Relaxed crystal structures

Pb8Te (I4/mmm), relaxed in r2SCAN+rVV10:
{"group": "I4/mmm", "cell": {"a": 10.426, "c": 5.047}, "sites": [["Pb", "8h", 0.3308, 0.3308, 0], ["Pb", "8i", 0.3331, 0, 0], ["Te", "2a", 0, 0, 0]]}

Y5Te7 (C2/m), relaxed in r2SCAN+rVV10:
{"group": "C2/m", "cell": {"a": 14.352, "b": 4.325, "c": 12.933, "beta": 95.41}, "sites": [["Y", "2a", 0, 0, 0], ["Y", "4i", 0.2903, 0, 0.1461], ["Y", "4i", 0.8584, 0, 0.4294], ["Te", "2d", 0, 0.5, 0.5], ["Te", "4i", 0.933, 0, 0.2145], ["Te", "4i", 0.215, 0, 0.3565], ["Te", "4i", 0.6426, 0, 0.0761]]}
